Relaxed surfaces of La2Si2O7 (C2/m)

Miller indices refer to the conventional cell with roughly a = 7.2 Å, b = 9.4 Å, c = 4.8 Å, beta = 101.2°. A slab's termination, or an adsorbate's site, needn't be the most stable one. Unless it was free, the lattice is the bulk crystal's, which may come from another functional.

A (110) slab (4 La, 14 O and 4 Si atoms), relaxed in r2SCAN with the first 10 atoms held:
22
Lattice="4.7705 0 0 0.6819 5.9408 0 0 0 25.6374" pbc="T T F"
O 1.482 3.861 10.495
Si 2.394 5.033 11.173
La 4.77 2.299 11.694
O 3.593 4.376 12.047
O 0.8 0.069 12.111
O 3.289 1.582 13.527
O 1.177 3.215 13.591
La 4.77 5.292 13.943
Si 2.376 2.558 14.465
O 3.289 3.73 15.142
O 2.376 1.72 7.823
O 4.529 5.344 8.016
La 0.848 3.342 8.271
Si 3.229 0.7 8.76
O 4.373 1.72 9.41
O 2.332 0.121 10.033
O 1.757 1.529 15.604
O 5.168 5.871 16.227
Si 0.86 0.95 16.878
La 3.923 4.249 17.366
O 5.012 2.247 17.622
O 2.395 5.871 17.814

A (100) slab (6 La, 21 O and 6 Si atoms), relaxed in r2SCAN:
33
Lattice="4.7705 0 0 0 9.497 0 0 0 26.8979" pbc="T T F"
O 1.804 1.437 8.718
O 1.804 8.06 8.718
Si 2.329 0 9.247
O 3.963 0 9.266
La 4.712 2.302 9.766
La 4.712 7.195 9.766
O 3.364 4.749 9.929
O 1.88 0 10.876
Si 2.397 4.749 11.255
O 1.398 3.422 11.354
O 1.398 6.075 11.354
O 3.963 1.367 11.842
O 3.963 8.13 11.842
Si 3.086 0 11.983
O 3.462 4.749 12.534
O 2.385 0 13.449
La 0 2.951 13.449
La 0 6.546 13.449
O 1.308 4.749 14.363
Si 1.685 0 14.915
O 0.807 1.367 15.056
O 0.807 8.13 15.056
O 3.373 3.422 15.544
O 3.373 6.075 15.544
Si 2.374 4.749 15.643
O 2.89 0 16.022
O 1.407 4.749 16.969
La 0.058 2.302 17.132
La 0.058 7.195 17.132
O 0.807 0 17.632
Si 2.441 0 17.651
O 2.966 1.437 18.18
O 2.966 8.06 18.18

A (20-1) slab (16 La, 56 O and 16 Si atoms), relaxed in r2SCAN with the first 34 atoms held:
88
Lattice="7.2117 0 0 -1.917 14.2955 0 0 0 28.1903" pbc="T T F"
O 4.686 2.21 12.48
La -0.148 2.617 12.526
Si 3.465 3.278 12.514
Si 0.027 6.285 12.538
La 3.64 6.947 12.526
O 3.727 9.358 12.48
La -1.107 9.764 12.526
Si 2.506 10.426 12.514
Si -0.931 13.433 12.538
La 2.682 14.095 12.526
O 6.977 0.206 12.573
O 6.018 7.353 12.573
O -0.421 4.892 13.261
O 1.349 6.915 13.261
O -1.379 12.039 13.261
O 0.391 14.062 13.261
O 3.098 3.599 14.095
O 2.14 10.746 14.095
O 4.847 0.283 14.929
O 6.617 2.306 14.929
O 3.889 7.43 14.929
O 5.659 9.454 14.929
O -0.78 6.992 15.618
O -1.739 14.139 15.618
La 2.556 0.25 15.664
Si 6.169 0.912 15.652
Si 2.732 3.919 15.676
La 6.345 4.581 15.664
O 1.511 4.987 15.71
La 1.598 7.398 15.664
Si 5.211 8.06 15.652
Si 1.773 11.067 15.676
La 5.386 11.728 15.664
O 0.552 12.135 15.71
O 5.782 0.618 8.079
O 1.921 0.108 8.846
O 6.477 5.346 8.761
O 5.52 12.261 8.846
O 1.015 7.375 8.899
O 0.961 11.914 9.015
La 3.349 12.78 8.951
O 4.182 2.646 9.09
O 1.92 4.798 9.062
O 3.292 9.882 9.12
Si 5.372 1.519 9.344
La 1.74 2.246 9.317
La 4.387 4.948 9.397
Si 0.686 5.854 9.362
La 0.912 9.552 9.37
Si -0.312 12.909 9.377
Si 4.311 8.923 9.823
O 6.647 2.287 10.079
O 3.963 7.409 10.115
O 5.782 9.394 10.132
O 4.755 0.337 10.321
O 0.489 5.88 11.024
O -0.448 12.991 11.031
O 2.145 2.713 11.721
O 2.92 11.789 11.749
O 3.933 4.682 11.777
O 1.201 9.739 11.767
O 2.318 2.556 16.441
O 4.037 4.606 16.423
O 1.305 9.663 16.413
O 3.093 11.632 16.469
O 5.686 1.354 17.159
O 4.749 8.465 17.166
O 0.483 14.008 17.87
O -0.544 4.951 18.058
O 1.275 6.936 18.075
O -1.409 12.059 18.111
Si 0.928 5.422 18.367
Si 5.55 1.436 18.813
La 4.326 4.794 18.82
Si 4.552 8.491 18.829
La 0.851 9.397 18.793
Si -0.134 12.827 18.846
La 3.498 12.099 18.873
O 1.946 4.463 19.07
O 3.318 9.547 19.128
O 1.056 11.699 19.1
La 1.889 1.565 19.24
O 4.277 2.431 19.176
O 6.929 2.085 19.345
O 4.223 6.97 19.292
O 3.317 14.237 19.344
O 5.973 8.999 19.429
O -0.544 13.727 20.111
